Relaxed structures from a DFT study of a free-standing (110) film of 8 cation layers cut from polar orthorhombic (Pca21) HfO2; polar axis c, with 2 × (O replaced by 2 F) on each face per 36 Å² cell

They can include metastable forms, forms that only their symmetry keeps from distorting, and reference structures, such as a clean host or a free molecule. Many lattices were held, and may come from another functional. Learned potentials proposed many of the starting structures, and made any amorphous part.

A film (8 F, 16 Hf and 28 O atoms), relaxed in r2SCAN+rVV10:
52
Lattice="5.0381 0 0 0 7.2419 0 0 0 30.2" pbc="T T F"
F 1.523 3.119 7.006
F 0.715 7.184 7.04
F 4.943 5.107 8.533
F 3.061 0.803 8.572
Hf 1.334 3.543 8.838
Hf 1.267 7.053 8.833
O 2.368 5.355 8.918
O 0.537 1.714 9.344
O 3.061 3.163 9.844
Hf 3.729 5.173 10.412
Hf 3.849 1.435 10.514
O 0.015 6.792 10.542
O 0.428 4.011 10.756
O 2.563 7.065 10.797
O 0 1.689 12.171
O 2.973 4.656 12.199
O 2.523 1.912 12.324
Hf 1.277 0.028 12.411
Hf 1.219 3.541 12.551
O 0.482 5.503 13.021
O 3.034 6.984 13.542
Hf 3.754 1.679 14.028
Hf 3.749 5.19 14.143
O 5.004 3.361 14.248
O 0.536 0.621 14.354
O 2.488 3.509 14.41
O 3.055 1.153 15.846
O 5.006 5.507 15.791
O 2.484 5.656 15.95
Hf 1.23 3.827 16.056
Hf 1.236 0.096 16.172
O 0.514 2.033 16.656
O 3.002 3.514 17.177
Hf 3.738 5.476 17.648
Hf 3.795 1.747 17.789
O 0.004 7.104 17.875
O 2.519 0.085 18.029
O 0.455 4.362 18.001
O 0.043 1.953 19.404
O 2.948 5.004 19.444
Hf 1.329 0.34 19.686
O 2.534 2.225 19.656
Hf 1.21 3.844 19.788
O 0.542 5.854 20.356
O 3.057 0.061 20.852
O 4.887 3.662 21.282
Hf 3.785 1.964 21.366
Hf 3.852 5.473 21.361
F 0.543 0.973 21.627
F 2.424 3.907 21.667
F 3.236 1.829 23.159
F 4.033 5.897 23.194
